Relaxed structures from a DFT study of an adlayer of RuCp on Ru/Si-terminated CsCl-type RuSi(110)

They can include metastable forms and reference structures, such as a clean host or a free molecule. Learned potentials proposed many of the starting structures, and made any amorphous part.

A slab (C20H20Ru60Si56), relaxed in rev-vdW-DF2 with the first 56 atoms held:
156
Lattice="14.3579 0 0 -4.786 11.8446 0 0 0 27.5" pbc="T T F"
Si 3.59 0 6
Si 10.768 0 6
Ru 1.196 0.846 6
Ru 8.375 0.846 6
Si 5.982 1.692 6
Si 13.161 1.692 6
Ru 3.59 2.538 6
Ru 10.768 2.538 6
Si 1.196 3.384 6
Si 8.375 3.384 6
Ru -1.196 4.23 6
Ru 5.982 4.23 6
Si 3.59 5.076 6
Si 10.768 5.076 6
Ru 1.196 5.922 6
Ru 8.375 5.922 6
Si -1.196 6.768 6
Si 5.982 6.768 6
Ru 3.59 7.614 6
Ru 10.768 7.614 6
Si 1.197 8.46 6
Si 8.375 8.46 6
Ru -1.196 9.306 6
Ru 5.982 9.306 6
Si -3.59 10.152 6
Si 3.59 10.152 6
Ru 1.197 10.999 6
Ru 8.375 10.999 6
Si 0 0 8.072
Si 7.179 0 8.072
Ru 4.786 0.846 8.072
Ru 11.965 0.846 8.072
Si 2.393 1.692 8.072
Si 9.572 1.692 8.072
Ru 0 2.538 8.072
Ru 7.179 2.538 8.072
Si 4.786 3.384 8.072
Si 11.965 3.384 8.072
Ru 2.393 4.23 8.072
Ru 9.572 4.23 8.072
Si 0 5.076 8.072
Si 7.179 5.076 8.072
Ru -2.393 5.922 8.072
Ru 4.786 5.922 8.072
Si 2.393 6.768 8.072
Si 9.572 6.768 8.072
Ru 0 7.614 8.072
Ru 7.179 7.614 8.072
Si -2.393 8.46 8.072
Si 4.786 8.46 8.072
Ru 2.393 9.306 8.072
Ru 9.572 9.306 8.072
Si 0 10.152 8.072
Si 7.179 10.152 8.072
Ru -2.393 10.999 8.072
Ru 4.786 10.999 8.072
Ru 8.327 0.818 10.119
Ru 1.186 0.861 10.076
Ru 10.735 2.469 10.079
Ru 3.587 2.554 10.079
Ru -1.245 4.225 10.105
Ru 5.968 4.232 10.102
Ru 1.172 5.91 10.071
Ru 8.369 5.875 10.124
Si -1.182 6.795 10.143
Ru 3.562 7.642 10.056
Ru 10.738 7.558 10.056
Ru -1.245 9.298 10.104
Ru 5.99 9.282 10.06
Ru 1.132 10.999 10.076
Ru 8.41 10.966 10.053
Si 6.004 11.816 10.14
Si 3.582 0.031 10.16
Si 13.135 1.661 10.246
Si 1.177 3.368 10.183
Si 8.381 3.368 10.23
Si 3.573 5.083 10.164
Si 10.785 5.065 10.181
Si 5.936 6.744 10.205
Si 1.214 8.491 10.178
Si 8.37 8.453 10.191
Si -3.589 10.142 10.179
Si 3.579 10.153 10.183
Si 5.976 1.701 10.255
Ru 11.974 0.647 12.15
Ru 2.35 4.232 12.1
Ru 9.756 4.223 12.149
Ru 4.641 5.963 12.127
Ru 0.041 7.63 12.085
Ru 7.116 7.587 12.121
Ru 9.617 9.283 12.111
Ru 2.397 9.366 12.122
Ru 4.869 10.958 12.08
Ru -2.402 11.084 12.102
Ru 4.736 0.85 12.167
Ru -0.016 2.545 12.151
Ru 7.197 2.569 12.182
Ru -2.342 6.139 12.171
Si 9.457 6.768 12.236
Si 4.717 8.442 12.227
Si 9.543 11.826 12.205
Si 9.538 1.677 12.285
Si 2.433 1.773 12.298
Si 4.698 3.328 12.333
Si 0.051 5.137 12.285
Si 7.491 5.094 12.305
Si 2.412 6.856 12.257
Si -0.045 10.106 12.332
Si 7.277 10.077 12.266
Si 7.472 0.098 12.401
Si 12.275 3.824 12.466
Si -2.177 8.73 12.482
Ru 11.219 2.341 13.864
Ru 5.958 4.608 13.943
Ru 10.905 7.452 14.022
Ru 1.175 11.231 14.022
H 9.232 9.766 14.988
H -0.306 8.968 15.209
H 2.378 8.802 15.262
H 8.899 1.335 15.365
H 4.434 2.53 15.39
H 3.407 5.041 15.416
H 8.279 7.276 15.373
C 9.801 8.917 15.357
C 9.879 1.773 15.543
H 9.423 3.967 15.538
C 1.795 9.681 15.526
C 0.366 9.774 15.497
C 4.991 3.446 15.577
C 4.447 4.777 15.59
C 9.298 7.598 15.574
H -2.502 9.772 15.602
C 11.111 1.051 15.703
C 10.159 3.176 15.65
C -3.165 8.915 15.679
H 6.443 11.815 15.689
C 11.565 3.331 15.841
C 5.52 5.684 15.841
C 12.151 2.016 15.864
H 7.091 2.706 15.922
C 6.392 3.535 15.866
H 12.108 4.269 15.928
H 5.439 6.766 15.906
C 2.311 10.944 15.935
C -0.01 11.094 15.925
H 13.211 1.798 15.982
C 6.723 4.911 16.022
H -1.021 11.476 16.044
C 10.37 6.79 16.088
C -2.813 7.602 16.147
H 3.363 11.185 16.07
C 1.194 11.818 16.179
H 7.703 5.308 16.271
H 10.3 5.753 16.398
H 6.035 0.993 16.547
H -1.832 7.288 16.497

A slab (C25H25Ru61Si56), relaxed in rev-vdW-DF2 with the first 56 atoms held:
167
Lattice="14.3579 0 0 -4.786 11.8446 0 0 0 27.5" pbc="T T F"
Si 3.59 0 6
Si 10.768 0 6
Ru 1.196 0.846 6
Ru 8.375 0.846 6
Si 5.982 1.692 6
Si 13.161 1.692 6
Ru 3.59 2.538 6
Ru 10.768 2.538 6
Si 1.196 3.384 6
Si 8.375 3.384 6
Ru -1.196 4.23 6
Ru 5.982 4.23 6
Si 3.59 5.076 6
Si 10.768 5.076 6
Ru 1.196 5.922 6
Ru 8.375 5.922 6
Si -1.196 6.768 6
Si 5.982 6.768 6
Ru 3.59 7.614 6
Ru 10.768 7.614 6
Si 1.197 8.46 6
Si 8.375 8.46 6
Ru -1.196 9.306 6
Ru 5.982 9.306 6
Si -3.59 10.152 6
Si 3.59 10.152 6
Ru 1.197 10.999 6
Ru 8.375 10.999 6
Si 0 0 8.072
Si 7.179 0 8.072
Ru 4.786 0.846 8.072
Ru 11.965 0.846 8.072
Si 2.393 1.692 8.072
Si 9.572 1.692 8.072
Ru 0 2.538 8.072
Ru 7.179 2.538 8.072
Si 4.786 3.384 8.072
Si 11.965 3.384 8.072
Ru 2.393 4.23 8.072
Ru 9.572 4.23 8.072
Si 0 5.076 8.072
Si 7.179 5.076 8.072
Ru -2.393 5.922 8.072
Ru 4.786 5.922 8.072
Si 2.393 6.768 8.072
Si 9.572 6.768 8.072
Ru 0 7.614 8.072
Ru 7.179 7.614 8.072
Si -2.393 8.46 8.072
Si 4.786 8.46 8.072
Ru 2.393 9.306 8.072
Ru 9.572 9.306 8.072
Si 0 10.152 8.072
Si 7.179 10.152 8.072
Ru -2.393 10.999 8.072
Ru 4.786 10.999 8.072
Ru 3.578 7.629 10.03
Ru 1.189 0.798 10.067
Ru 8.323 0.841 10.112
Ru 3.561 2.538 10.092
Ru 10.734 2.471 10.073
Ru -1.241 4.188 10.097
Ru 5.966 4.235 10.081
Si 3.593 5.097 10.138
Ru 1.16 5.91 10.054
Ru 8.363 5.903 10.114
Ru 10.751 7.564 10.081
Ru -1.228 9.299 10.09
Ru 5.99 9.305 10.075
Ru 1.164 10.998 10.096
Ru 8.381 10.978 10.088
Si 3.594 0.015 10.232
Si 5.959 1.714 10.214
Si 13.176 1.685 10.218
Si 1.192 3.373 10.174
Si 8.389 3.398 10.202
Si 10.814 5.07 10.204
Si -1.183 6.781 10.162
Si 5.954 6.767 10.191
Si 1.217 8.478 10.166
Si 8.373 8.473 10.204
Si -3.578 10.137 10.198
Si 3.597 10.147 10.181
Si 6.017 11.822 10.193
Ru 0.066 2.546 12.115
Ru 9.712 4.233 12.132
Ru 2.394 4.337 12.079
Ru 4.684 5.978 12.098
Ru 0.049 7.642 12.081
Ru 7.104 7.617 12.128
Ru 2.414 9.315 12.105
Ru 9.606 9.291 12.123
Ru 4.811 10.983 12.107
Si 7.281 0.118 12.239
Ru 11.993 0.847 12.168
Ru 4.804 0.883 12.166
Si 9.438 1.697 12.154
Ru 7.151 2.632 12.152
Si 0.014 5.085 12.229
Ru -2.289 6.013 12.174
Si 9.425 6.764 12.209
Si 4.716 8.457 12.22
Ru -2.404 11.05 12.188
Si 7.434 5.128 12.283
Si 2.441 6.878 12.271
Si 7.24 10.182 12.252
Si 9.448 11.798 12.313
Si 2.617 1.975 12.368
Si 4.746 3.428 12.42
Si -2.186 8.678 12.422
Si -0.048 10.155 12.372
Si 12.228 3.612 12.504
Ru 10.835 2.267 13.929
Ru 10.87 7.383 13.943
Ru 1.424 0.782 13.98
Ru 6.004 4.722 14.032
Ru 1.46 10.988 14.055
H 8.174 1.558 14.94
H -0.644 2.64 15.014
H 9.626 9.804 15.11
H 0.102 8.614 15.151
C 9.145 1.88 15.316
H 1.929 3.381 15.341
H 8.957 4.098 15.26
H 3.403 5.404 15.257
C 0.162 2.007 15.375
H 8.275 7.48 15.376
C 10.046 8.855 15.429
C 1.523 2.393 15.545
H 4.268 2.835 15.462
C 9.562 3.233 15.514
C 4.403 5.082 15.536
C 0.616 9.515 15.48
H -1.03 11.059 15.536
C 9.336 7.627 15.566
H 13.501 0.025 15.671
C 0.05 0.622 15.723
C 10.229 1.012 15.693
C 4.859 3.724 15.653
C -2.932 8.602 15.713
H 2.748 8.832 15.651
H -2.131 9.33 15.675
C 2.015 9.629 15.741
C 0.014 10.808 15.698
H 5.435 11.77 15.667
C 5.513 5.936 15.819
H 5.497 7.024 15.809
C 2.246 1.256 16.034
C 10.913 3.213 15.969
C 6.236 3.745 16.046
C 10.275 6.62 15.974
C 11.313 1.837 16.101
C 6.644 5.107 16.147
C -2.79 7.216 16.065
C 2.277 10.979 16.138
C 1.042 11.707 16.126
C 1.339 0.162 16.153
H 6.86 2.879 16.24
H 11.539 4.071 16.201
H 10.035 5.588 16.19
H 3.297 1.234 16.304
H 5.701 0.906 16.401
H -1.868 6.722 16.362
H 3.247 11.382 16.416
H 12.26 1.499 16.502
H 7.619 5.461 16.465
H -3.22 11.029 16.562

A slab (C25H25Ru61Si56), relaxed in rev-vdW-DF2 with the first 56 atoms held:
167
Lattice="14.3579 0 0 -4.786 11.8446 0 0 0 27.5" pbc="T T F"
Si 3.59 0 6
Si 10.768 0 6
Ru 1.196 0.846 6
Ru 8.375 0.846 6
Si 5.982 1.692 6
Si 13.161 1.692 6
Ru 3.59 2.538 6
Ru 10.768 2.538 6
Si 1.196 3.384 6
Si 8.375 3.384 6
Ru -1.196 4.23 6
Ru 5.982 4.23 6
Si 3.59 5.076 6
Si 10.768 5.076 6
Ru 1.196 5.922 6
Ru 8.375 5.922 6
Si -1.196 6.768 6
Si 5.982 6.768 6
Ru 3.59 7.614 6
Ru 10.768 7.614 6
Si 1.197 8.46 6
Si 8.375 8.46 6
Ru -1.196 9.306 6
Ru 5.982 9.306 6
Si -3.59 10.152 6
Si 3.59 10.152 6
Ru 1.197 10.999 6
Ru 8.375 10.999 6
Si 0 0 8.072
Si 7.179 0 8.072
Ru 4.786 0.846 8.072
Ru 11.965 0.846 8.072
Si 2.393 1.692 8.072
Si 9.572 1.692 8.072
Ru 0 2.538 8.072
Ru 7.179 2.538 8.072
Si 4.786 3.384 8.072
Si 11.965 3.384 8.072
Ru 2.393 4.23 8.072
Ru 9.572 4.23 8.072
Si 0 5.076 8.072
Si 7.179 5.076 8.072
Ru -2.393 5.922 8.072
Ru 4.786 5.922 8.072
Si 2.393 6.768 8.072
Si 9.572 6.768 8.072
Ru 0 7.614 8.072
Ru 7.179 7.614 8.072
Si -2.393 8.46 8.072
Si 4.786 8.46 8.072
Ru 2.393 9.306 8.072
Ru 9.572 9.306 8.072
Si 0 10.152 8.072
Si 7.179 10.152 8.072
Ru -2.393 10.999 8.072
Ru 4.786 10.999 8.072
Ru 3.589 7.615 10.03
Ru 1.255 0.873 10.067
Ru 8.391 0.878 10.097
Ru 10.804 2.537 10.079
Ru 3.63 2.563 10.117
Ru -1.201 4.235 10.087
Ru 6.012 4.247 10.078
Ru 1.185 5.926 10.073
Ru 8.422 5.949 10.099
Ru 10.846 7.63 10.074
Ru 6.009 9.324 10.057
Ru -1.167 9.35 10.102
Si 3.589 10.147 10.148
Ru 1.23 11.011 10.083
Ru 8.417 11.026 10.088
Si 5.978 1.668 10.205
Si 13.156 1.67 10.216
Si 1.152 3.389 10.2
Si 8.373 3.386 10.219
Si 3.592 5.095 10.166
Si 10.761 5.081 10.228
Si 5.968 6.748 10.152
Si -1.172 6.76 10.191
Si 8.373 8.443 10.175
Si 1.213 8.467 10.199
Si -3.628 10.14 10.191
Si -1.193 11.831 10.212
Si 5.972 11.843 10.156
Si 2.427 1.858 12.143
Ru -0.052 2.509 12.132
Ru 7.096 2.547 12.144
Ru 9.557 4.197 12.147
Ru 2.365 4.309 12.103
Ru 4.75 5.951 12.087
Ru 0.028 7.637 12.125
Ru 7.075 7.61 12.09
Ru 9.502 9.226 12.111
Ru 2.468 9.293 12.107
Ru 4.773 10.959 12.075
Ru 4.758 0.777 12.163
Ru 11.869 0.797 12.163
Si -0.064 5.059 12.243
Ru -2.381 5.964 12.166
Si 2.43 6.84 12.211
Si 4.704 8.409 12.241
Si -2.386 8.561 12.233
Si 7.161 10.138 12.234
Ru -2.557 11.016 12.17
Si 4.657 3.287 12.279
Si 12.055 3.551 12.272
Si -0.331 10.104 12.332
Si 7.186 0.043 12.393
Si 9.288 1.568 12.363
Si 7.135 5.076 12.46
Si 9.228 6.612 12.453
Si 9.255 11.682 12.506
Ru 1.374 0.801 13.919
Ru 10.899 2.279 13.938
Ru 10.827 7.417 13.962
Ru 1.199 10.562 13.997
Ru 5.574 4.302 14.139
H 2.382 3.389 14.925
H 9.3 4.459 15.118
H 5.366 7.068 15.129
H 9.96 9.992 15.115
H -1.764 9.412 15.166
H 8.331 1.959 15.287
C 1.97 2.456 15.302
H -0.225 2.873 15.348
H 3.676 11.5 15.302
C 9.861 3.586 15.434
H 3.172 8.858 15.426
C 10.39 9.049 15.438
H 3.804 1.179 15.521
C 0.591 2.183 15.54
C 9.353 2.251 15.516
H 7.719 5.824 15.548
C 5.488 6.05 15.489
C -2.568 8.74 15.462
C 2.729 1.281 15.632
C 2.455 9.654 15.608
C 2.721 11.055 15.561
C 11.253 3.544 15.743
H 11.939 4.388 15.721
C 6.739 5.386 15.715
C 4.438 5.139 15.835
H 3.373 5.355 15.796
H 6.167 0.993 15.887
C 10.422 1.387 15.94
C -2.418 7.385 15.913
H 8.592 7.816 15.944
C 9.673 7.891 15.851
C 1.5 11.756 15.856
C 0.487 0.83 15.985
C 1.073 9.487 15.954
C 1.813 0.278 16.061
H 10.358 0.319 16.131
C 11.59 2.186 16.075
H -1.478 6.859 16.064
C 10.629 6.865 16.149
H 0.562 8.534 16.07
C 0.489 10.781 16.129
H 13.932 0.296 16.237
C 6.465 4.067 16.2
C 5.047 3.912 16.276
H 12.557 1.837 16.412
H -0.53 10.98 16.441
H -2.728 11.13 16.423
H 7.205 3.338 16.512
H 10.394 5.878 16.534
H 4.518 3.038 16.646

A slab (C25H25Ru61Si56), relaxed in rev-vdW-DF2 with the first 56 atoms held:
167
Lattice="14.3579 0 0 -4.786 11.8446 0 0 0 27.5" pbc="T T F"
Si 3.59 0 6
Si 10.768 0 6
Ru 1.196 0.846 6
Ru 8.375 0.846 6
Si 5.982 1.692 6
Si 13.161 1.692 6
Ru 3.59 2.538 6
Ru 10.768 2.538 6
Si 1.196 3.384 6
Si 8.375 3.384 6
Ru -1.196 4.23 6
Ru 5.982 4.23 6
Si 3.59 5.076 6
Si 10.768 5.076 6
Ru 1.196 5.922 6
Ru 8.375 5.922 6
Si -1.196 6.768 6
Si 5.982 6.768 6
Ru 3.59 7.614 6
Ru 10.768 7.614 6
Si 1.197 8.46 6
Si 8.375 8.46 6
Ru -1.196 9.306 6
Ru 5.982 9.306 6
Si -3.59 10.152 6
Si 3.59 10.152 6
Ru 1.197 10.999 6
Ru 8.375 10.999 6
Si 0 0 8.072
Si 7.179 0 8.072
Ru 4.786 0.846 8.072
Ru 11.965 0.846 8.072
Si 2.393 1.692 8.072
Si 9.572 1.692 8.072
Ru 0 2.538 8.072
Ru 7.179 2.538 8.072
Si 4.786 3.384 8.072
Si 11.965 3.384 8.072
Ru 2.393 4.23 8.072
Ru 9.572 4.23 8.072
Si 0 5.076 8.072
Si 7.179 5.076 8.072
Ru -2.393 5.922 8.072
Ru 4.786 5.922 8.072
Si 2.393 6.768 8.072
Si 9.572 6.768 8.072
Ru 0 7.614 8.072
Ru 7.179 7.614 8.072
Si -2.393 8.46 8.072
Si 4.786 8.46 8.072
Ru 2.393 9.306 8.072
Ru 9.572 9.306 8.072
Si 0 10.152 8.072
Si 7.179 10.152 8.072
Ru -2.393 10.999 8.072
Ru 4.786 10.999 8.072
Ru 3.585 7.647 10.048
Ru 8.354 0.847 10.112
Ru 1.239 0.851 10.087
Ru 3.621 2.549 10.089
Ru 10.759 2.489 10.057
Ru -1.218 4.215 10.074
Ru 5.998 4.266 10.086
Si 3.585 5.081 10.143
Ru 1.193 5.925 10.051
Ru 8.401 5.905 10.127
Ru 10.757 7.62 10.084
Ru -1.187 9.301 10.089
Ru 6.009 9.303 10.071
Ru 1.187 11.028 10.071
Ru 8.403 11.027 10.087
Si 5.987 11.829 10.147
Si 5.97 1.701 10.204
Si 13.16 1.691 10.212
Si 1.166 3.377 10.176
Si 8.381 3.367 10.208
Si 10.8 5.069 10.2
Si -1.197 6.764 10.157
Si 5.947 6.771 10.207
Si 1.199 8.479 10.177
Si 8.366 8.471 10.202
Si 3.578 10.145 10.175
Si -3.579 10.158 10.229
Si -1.194 11.831 10.242
Ru -0.012 2.528 12.121
Ru 7.118 2.571 12.148
Ru 9.679 4.162 12.129
Ru 2.37 4.261 12.068
Ru 4.655 5.941 12.11
Ru -2.338 5.975 12.12
Ru 0.022 7.563 12.092
Ru 7.123 7.607 12.133
Ru 2.381 9.325 12.102
Ru 9.543 9.296 12.131
Ru 4.826 10.966 12.081
Ru 4.822 0.824 12.188
Ru 11.905 0.836 12.159
Si 2.563 1.827 12.225
Si 7.374 5.06 12.227
Si 9.504 6.662 12.213
Si 2.401 6.836 12.219
Si 4.708 8.421 12.222
Si 7.211 10.154 12.228
Ru -2.398 10.97 12.188
Si 7.339 0.039 12.326
Si 9.369 1.621 12.295
Si -0.013 5.037 12.27
Si 12.183 3.592 12.405
Si -2.318 8.507 12.38
Si -0.168 9.964 12.378
Si 9.364 11.739 12.403
Si 4.684 3.304 12.472
Ru 1.308 0.879 13.924
Ru 10.938 2.25 13.956
Ru 5.918 4.71 13.99
Ru 10.57 7.578 14.037
Ru 1.121 11.074 14.007
H 2.315 3.483 14.909
H 9.268 4.436 15.027
H 2.919 8.91 15.033
H 8.328 1.925 15.222
H -1.853 9.47 15.198
C 1.935 2.535 15.287
H 5.735 7.322 15.341
H 9.894 10.126 15.278
H -0.266 2.924 15.398
C 9.831 3.579 15.385
C 2.283 9.716 15.388
H 3.683 11.456 15.405
H 3.791 1.268 15.454
C 9.336 2.24 15.483
H 3.566 5.707 15.51
C -2.66 8.806 15.503
C 10.308 9.159 15.545
C 2.718 1.372 15.598
C 0.564 2.242 15.559
C 5.743 6.258 15.571
H 0.299 8.711 15.638
C 2.685 11.071 15.591
C 11.212 3.566 15.745
H 11.882 4.423 15.735
C 4.6 5.406 15.658
C 0.896 9.617 15.702
C 6.908 5.462 15.853
H 7.929 5.829 15.871
C -2.535 7.429 15.884
C 0.493 0.897 16.027
C 10.405 1.402 15.957
C 5.061 4.086 15.993
H -1.606 6.867 15.951
C 9.574 8.01 15.972
C 1.826 0.361 16.057
C 11.558 2.223 16.119
C 6.479 4.132 16.131
H 8.499 7.97 16.125
C 0.447 10.907 16.15
C 1.55 11.81 16.078
H 10.354 0.337 16.164
H 4.432 3.22 16.169
C 10.51 6.939 16.179
H 13.952 0.355 16.313
H 6.326 1.014 16.37
H 7.122 3.305 16.414
H -2.694 11.216 16.411
H 12.519 1.894 16.494
H 10.269 5.945 16.543
H -0.545 11.14 16.519

A slab (C25H25Ru61Si56), relaxed in rev-vdW-DF2 with the first 56 atoms held:
167
Lattice="14.3579 0 0 -4.786 11.8446 0 0 0 27.5" pbc="T T F"
Si 3.59 0 6
Si 10.768 0 6
Ru 1.196 0.846 6
Ru 8.375 0.846 6
Si 5.982 1.692 6
Si 13.161 1.692 6
Ru 3.59 2.538 6
Ru 10.768 2.538 6
Si 1.196 3.384 6
Si 8.375 3.384 6
Ru -1.196 4.23 6
Ru 5.982 4.23 6
Si 3.59 5.076 6
Si 10.768 5.076 6
Ru 1.196 5.922 6
Ru 8.375 5.922 6
Si -1.196 6.768 6
Si 5.982 6.768 6
Ru 3.59 7.614 6
Ru 10.768 7.614 6
Si 1.197 8.46 6
Si 8.375 8.46 6
Ru -1.196 9.306 6
Ru 5.982 9.306 6
Si -3.59 10.152 6
Si 3.59 10.152 6
Ru 1.197 10.999 6
Ru 8.375 10.999 6
Si 0 0 8.072
Si 7.179 0 8.072
Ru 4.786 0.846 8.072
Ru 11.965 0.846 8.072
Si 2.393 1.692 8.072
Si 9.572 1.692 8.072
Ru 0 2.538 8.072
Ru 7.179 2.538 8.072
Si 4.786 3.384 8.072
Si 11.965 3.384 8.072
Ru 2.393 4.23 8.072
Ru 9.572 4.23 8.072
Si 0 5.076 8.072
Si 7.179 5.076 8.072
Ru -2.393 5.922 8.072
Ru 4.786 5.922 8.072
Si 2.393 6.768 8.072
Si 9.572 6.768 8.072
Ru 0 7.614 8.072
Ru 7.179 7.614 8.072
Si -2.393 8.46 8.072
Si 4.786 8.46 8.072
Ru 2.393 9.306 8.072
Ru 9.572 9.306 8.072
Si 0 10.152 8.072
Si 7.179 10.152 8.072
Ru -2.393 10.999 8.072
Ru 4.786 10.999 8.072
Ru 3.576 7.629 10.03
Ru 1.188 0.797 10.069
Ru 8.321 0.838 10.112
Ru 3.559 2.537 10.094
Ru 10.732 2.469 10.073
Ru -1.244 4.189 10.099
Ru 5.961 4.231 10.081
Si 3.589 5.096 10.139
Ru 1.159 5.91 10.054
Ru 8.359 5.898 10.115
Ru 10.75 7.561 10.079
Ru -1.229 9.299 10.092
Ru 5.988 9.304 10.074
Ru 1.163 10.996 10.094
Ru 8.381 10.976 10.09
Si 3.59 0.011 10.233
Si 5.957 1.709 10.214
Si 13.171 1.683 10.218
Si 1.189 3.371 10.174
Si 8.384 3.395 10.202
Si 10.808 5.066 10.2
Si -1.186 6.78 10.16
Si 5.95 6.764 10.19
Si 1.214 8.476 10.168
Si 8.369 8.469 10.202
Si -3.58 10.134 10.197
Si 3.593 10.146 10.181
Si 6.014 11.819 10.19
Ru 0.058 2.545 12.114
Ru 9.708 4.23 12.131
Ru 2.386 4.333 12.079
Ru 4.679 5.977 12.098
Ru 0.041 7.636 12.081
Ru 7.102 7.615 12.125
Ru 2.409 9.313 12.105
Ru 9.604 9.284 12.122
Ru 4.809 10.98 12.106
Si 7.278 0.115 12.248
Ru 11.986 0.841 12.169
Ru 4.798 0.877 12.165
Si 9.432 1.693 12.154
Ru 7.148 2.629 12.151
Si 0.006 5.082 12.23
Ru -2.299 6.015 12.175
Si 9.42 6.76 12.205
Si 4.712 8.454 12.218
Ru -2.412 11.044 12.191
Si 7.432 5.129 12.299
Si 2.436 6.875 12.269
Si 7.236 10.178 12.253
Si 9.44 11.794 12.309
Si 2.604 1.966 12.365
Si 4.735 3.417 12.394
Si -2.197 8.671 12.431
Si -0.06 10.145 12.364
Si 12.219 3.612 12.5
Ru 10.833 2.257 13.928
Ru 1.411 0.774 13.981
Ru 5.978 4.693 14.025
Ru 10.861 7.36 13.954
Ru 1.434 10.98 14.052
H 8.179 1.539 14.948
H -0.649 2.661 14.983
H 0.071 8.601 15.138
H 9.571 9.789 15.062
H 8.929 4.097 15.208
H 3.358 5.317 15.24
C 9.144 1.882 15.32
H 8.228 7.458 15.323
C 0.139 2.013 15.355
H 4.265 2.758 15.421
H 1.927 3.358 15.372
C 9.989 8.846 15.399
C 9.544 3.245 15.483
C 4.361 5.007 15.524
C 9.284 7.615 15.537
C 0.584 9.502 15.47
H -1.063 11.044 15.525
H 13.438 0.046 15.612
C 1.501 2.375 15.559
C 4.839 3.656 15.627
H 2.716 8.819 15.648
C -0.003 0.627 15.689
C 10.238 1.038 15.724
C -2.994 8.603 15.718
H -2.195 9.334 15.69
C 1.982 9.615 15.737
C -0.019 10.794 15.69
H 5.455 11.795 15.728
C 5.453 5.877 15.823
H 5.42 6.964 15.825
C 10.895 3.253 15.94
C 6.212 3.695 16.03
C 10.216 6.62 15.982
C 1.268 0.145 16.148
C 2.195 1.225 16.058
C 11.31 1.887 16.113
H 11.513 4.124 16.141
C 6.596 5.062 16.148
C -2.854 7.223 16.095
C 2.242 10.965 16.138
C 1.007 11.692 16.122
H 6.85 2.838 16.218
H 9.974 5.591 16.215
H 5.665 0.89 16.401
H 3.238 1.187 16.354
H -1.937 6.739 16.422
H 3.212 11.367 16.419
H 12.261 1.571 16.523
H 7.565 5.43 16.475
H -3.317 11.006 16.557
